Relaxed surfaces of CeMg3Pt2 (Pmc21)

Miller indices refer to the conventional cell with roughly a = 4.1 Å, b = 8.5 Å, c = 7.1 Å. A slab's termination, or an adsorbate's site, needn't be the most stable one. Unless it was free, the lattice is the bulk crystal's, which may come from another functional.

A (102) slab (8 Ce, 24 Mg and 16 Pt atoms, net moment 8.8 μB), relaxed in r2SCAN with the first 24 atoms held:
48
Lattice="8.3913 0 0 0 10.9243 0 0 0 25.1429" pbc="T T F"
Pt 7.388 2.925 10.489
Pt 1.004 8.387 10.489
Ce 7.656 0.006 10.707
Ce 0.736 5.469 10.707
Mg 1.732 2.341 11.17
Mg 6.66 7.803 11.17
Mg 5.662 4.974 11.284
Mg 2.729 10.436 11.284
Mg 4.795 1.896 11.69
Mg 3.596 7.358 11.69
Pt 3.183 4.399 11.955
Pt 5.208 9.861 11.955
Pt 1.004 0.612 13.188
Pt 7.388 6.074 13.188
Ce 7.656 3.156 13.406
Ce 0.736 8.618 13.406
Mg 6.66 0.029 13.869
Mg 1.732 5.491 13.869
Mg 2.729 2.662 13.983
Mg 5.662 8.124 13.983
Mg 4.795 5.045 14.388
Mg 3.596 10.508 14.388
Pt 5.208 2.087 14.654
Pt 3.183 7.549 14.654
Ce 0.79 2.356 7.998
Pt 0.893 5.269 8.001
Ce 7.601 7.818 7.998
Pt 7.498 10.732 8.001
Mg 6.643 4.65 8.408
Mg 1.749 10.112 8.408
Mg 5.614 1.687 8.505
Mg 2.777 7.149 8.505
Mg 3.556 4.167 9.19
Mg 4.836 9.629 9.19
Pt 3.166 1.241 9.299
Pt 5.225 6.703 9.299
Pt 0.973 3.754 15.884
Pt 7.418 9.216 15.884
Ce 0.773 0.875 16.135
Ce 7.618 6.337 16.135
Mg 5.769 0.281 16.693
Mg 6.685 3.256 16.652
Mg 2.622 5.743 16.693
Mg 1.706 8.718 16.652
Mg 3.631 2.813 16.817
Mg 4.761 8.276 16.817
Pt 5.156 5.381 16.95
Pt 3.235 10.843 16.95

A (021) slab (6 Ce, 18 Mg and 12 Pt atoms, net moment 0.4 μB), relaxed in r2SCAN with the first 14 atoms held:
36
Lattice="4.1478 0 0 0 16.5077 0 0 0 26.2984" pbc="T T F"
Mg 2.074 2.927 11.282
Mg 0 5.093 11.403
Mg 2.074 7.524 11.831
Mg 2.074 14.613 12.458
Mg 2.074 11.194 12.605
Pt 2.074 0.764 13.182
Pt 2.074 4.845 13.26
Pt 0 9.146 13.268
Pt 0 13.236 13.331
Ce 0 2.678 14.001
Mg 0 15.766 14.297
Ce 0 6.487 14.54
Mg 2.074 9.048 14.895
Mg 0 11.215 15.016
Mg 0 15.711 7.898
Mg 2.074 1.734 8.543
Mg 2.074 8.438 8.796
Mg 2.074 5.279 9.164
Pt 2.074 15.347 9.557
Pt 0 3.066 9.653
Pt 0 7.111 9.807
Pt 2.074 11.006 9.933
Ce 0 13.023 10.205
Mg 0 9.592 10.683
Ce 0 0.346 10.96
Mg 2.074 13.658 15.429
Mg 2.074 0.747 16.14
Mg 2.074 4.106 16.14
Pt 0 2.598 16.718
Pt 2.074 6.862 16.744
Pt 2.074 11.056 16.889
Pt 0 15.348 16.891
Ce 0 8.844 17.602
Mg 0 5.333 17.809
Ce 0 12.709 18.045
Mg 2.074 15.468 18.49

A (010) slab (4 Ce, 12 Mg and 8 Pt atoms, net moment 4.1 μB), relaxed in r2SCAN:
24
Lattice="4.1478 0 0 0 7.1079 0 0 0 31.1637" pbc="T T F"
Mg 2.074 6.822 8.016
Pt 0 1.417 8.356
Mg 0 4.262 8.593
Mg 2.074 2.376 9.624
Pt 2.074 5.013 10.215
Ce 0 7.082 10.701
Ce 0 3.554 12.103
Pt 2.074 1.493 12.394
Mg 2.074 5.936 13.125
Mg 0 0.774 14.135
Pt 0 5.2 14.546
Mg 2.074 3.087 14.966
Mg 2.074 6.64 16.198
Pt 0 1.646 16.618
Mg 0 4.328 17.029
Mg 2.074 2.382 18.038
Pt 2.074 5.047 18.77
Ce 0 0 19.06
Ce 0 3.528 20.463
Pt 2.074 1.459 20.949
Mg 2.074 5.93 21.539
Mg 0 0.708 22.571
Pt 0 4.971 22.807
Mg 2.074 3.268 23.148
